Relaxed structures: Pm-3m NdZn(111) on Fm-3m Ir(111)

1 cell of NdZn(111) on 4 of Ir(111), with [01-1] along [10-1]; the film is strained by +5.0% and +5.0% in the plane and −3.7% along its normal. The learned potential PET-MAD placed the film on the substrate, for up to three pairs of terminations. DFT then relaxed up to 6 Å on each side of the interface, with the rest of the substrate held and the rest of the film rigid, and the same atoms of each slab alone.

The interface (24 Ir, 6 Nd and 6 Zn atoms), relaxed in r2SCAN+rVV10:
36
Lattice="5.4201 0 0 -2.71 4.694 0 0 0 38.4" pbc="T T F"
Ir 1.359 0.781 7.279
Ir 4.069 0.781 7.279
Ir 0.004 3.128 7.279
Ir 2.714 3.128 7.279
Ir 0.003 1.563 9.444
Ir 2.713 1.563 9.444
Ir -1.352 3.91 9.444
Ir 1.358 3.91 9.444
Ir 0 0 11.645
Ir 2.71 0 11.645
Ir -1.355 2.347 11.645
Ir 1.355 2.347 11.645
Ir 1.344 0.789 13.834
Ir 4.056 0.782 13.877
Ir -0.004 3.137 13.877
Ir 2.696 3.138 13.876
Ir 2.673 1.552 16.039
Ir -1.363 3.95 16.039
Ir 0.016 1.556 16.053
Ir 1.348 3.916 16.174
Ir 4.039 2.362 18.055
Ir 2.689 0.012 18.416
Ir 5.395 0.011 18.442
Ir 1.333 2.363 18.442
Zn 1.348 0.786 20.567
Nd 4.056 2.352 20.566
Nd 1.347 3.916 21.309
Zn 4.063 2.346 23.299
Nd 1.348 0.784 23.807
Zn 1.363 3.904 25.053
Nd -1.347 2.34 26.069
Zn 1.36 0.773 27.228
Nd 1.362 3.897 28.107
Zn -1.346 2.337 29.349
Nd 1.368 0.769 30.374
Zn 1.366 3.899 30.982

The strained slab of Pm-3m NdZn(111) alone (6 Nd and 6 Zn atoms), relaxed in r2SCAN+rVV10:
12
Lattice="5.4201 0 0 -2.71 4.694 0 0 0 24" pbc="T T F"
Nd -1.34 2.322 6.587
Zn 1.376 0.752 7.39
Nd 1.334 3.912 8.536
Zn 4.038 2.352 9.529
Nd 1.325 0.791 10.539
Zn 1.337 3.915 11.555
Nd 4.048 2.35 12.57
Zn 1.334 0.783 13.729
Nd 1.336 3.907 14.608
Zn 4.048 2.347 15.851
Nd 1.342 0.779 16.876
Zn 1.34 3.91 17.483

The interface (24 Ir, 6 Nd and 6 Zn atoms), relaxed in r2SCAN+rVV10:
36
Lattice="5.4201 0 0 -2.71 4.694 0 0 0 38.4" pbc="T T F"
Ir 1.359 0.781 7.178
Ir 4.069 0.781 7.178
Ir 0.004 3.128 7.178
Ir 2.714 3.128 7.178
Ir 0.003 1.563 9.342
Ir 2.713 1.563 9.342
Ir -1.352 3.91 9.342
Ir 1.358 3.91 9.342
Ir 0 0 11.544
Ir 2.71 0 11.544
Ir -1.355 2.347 11.544
Ir 1.355 2.347 11.544
Ir 1.355 0.785 13.773
Ir 4.059 0.784 13.772
Ir -0.005 3.13 13.751
Ir 2.706 3.125 13.773
Ir -0.009 1.578 15.949
Ir 1.337 3.907 15.95
Ir 2.703 1.565 16.034
Ir -1.358 3.909 15.954
Ir 5.402 0.006 18.059
Ir -1.344 2.367 18.225
Ir 1.303 2.371 18.219
Ir -0.017 4.662 18.22
Zn 2.673 1.563 20.205
Nd 2.672 4.673 20.726
Zn -0.026 3.089 21.729
Nd 2.673 1.533 23.097
Zn 2.67 4.661 23.991
Nd -0.033 3.091 24.979
Zn 2.677 1.526 25.994
Nd 2.676 4.65 27.124
Zn -0.035 3.086 28.093
Nd 2.679 1.517 29.135
Zn 2.682 4.639 30.291
Nd -0.025 3.073 31.051

The strained slab of Pm-3m NdZn(111) alone (6 Nd and 6 Zn atoms), relaxed in r2SCAN+rVV10:
12
Lattice="5.4201 0 0 -2.71 4.694 0 0 0 24" pbc="T T F"
Zn 2.65 1.52 6.582
Nd 2.664 4.641 7.342
Zn -0.047 3.077 8.219
Nd 2.651 1.52 9.43
Zn 2.649 4.651 10.394
Nd -0.063 3.087 11.423
Zn 2.647 1.522 12.438
Nd 2.647 4.646 13.568
Zn -0.065 3.083 14.537
Nd 2.649 1.514 15.579
Zn 2.653 4.636 16.735
Nd -0.055 3.07 17.495
